Relaxed structures from a DFT study of these cases:
- cleavage on the (100) plane of In (I4/mmm); body-centred tetragonal structure
- the (100) surface of In (I4/mmm); body-centred tetragonal structure, cut between atomic planes 1.61 Å apart

They can include metastable forms, forms that only their symmetry keeps from distorting, and reference structures, such as a clean host or a free molecule. Many lattices were held, and may come from another functional. Learned potentials proposed many of the starting structures, and made any amorphous part.

A slab (10 In atoms), relaxed in r2SCAN with the first 2 atoms held:
10
Lattice="3.2271 0 0 0 5.0434 0 0 0 27" pbc="T T F"
In 1.614 2.522 12.704
In 0 0 14.318
In 1.603 2.514 6.429
In 3.212 5.035 7.834
In 1.599 2.517 9.562
In 3.223 5.04 11.072
In 1.611 2.52 15.948
In 0.02 0 17.46
In 1.587 2.522 19.184
In 3.192 0.009 20.587

A slab (20 In atoms), relaxed in r2SCAN with the first 4 atoms held:
20
Lattice="3.2271 0 0 0 10.0868 0 0 0 27" pbc="T T F"
In 1.614 2.522 12.704
In 1.614 7.565 12.704
In 0 0 14.318
In 0 5.043 14.318
In 1.614 2.522 6.426
In 1.614 7.565 6.426
In 0 0 7.856
In 0 5.043 7.856
In 1.614 2.522 9.561
In 1.614 7.565 9.561
In 0 0 11.088
In 0 5.043 11.088
In 1.614 2.522 15.934
In 1.614 7.565 15.934
In 0 0 17.461
In 0 5.043 17.461
In 1.614 2.522 19.166
In 1.614 7.565 19.166
In 0 0 20.596
In 0 5.043 20.596

A slab (20 In atoms), relaxed in r2SCAN with the first 6 atoms held:
20
Lattice="3.2271 0 0 0 10.0868 0 0 0 28.6" pbc="T T F"
In 1.613 2.522 12.704
In 1.613 7.566 12.704
In 3.227 0 14.318
In 3.227 5.044 14.318
In 1.613 2.522 15.932
In 1.613 7.566 15.932
In 1.614 2.532 6.488
In 3.222 0.033 7.975
In 0.037 5.02 7.986
In 1.643 7.572 9.304
In 1.598 2.521 9.639
In 3.208 5.113 11.144
In 0.023 10.019 11.139
In 3.203 5.113 17.497
In 0.018 10.018 17.492
In 1.628 2.523 18.997
In 1.583 7.559 19.332
In 3.19 0.025 20.65
In 0.004 5.011 20.661
In 1.612 2.513 22.148
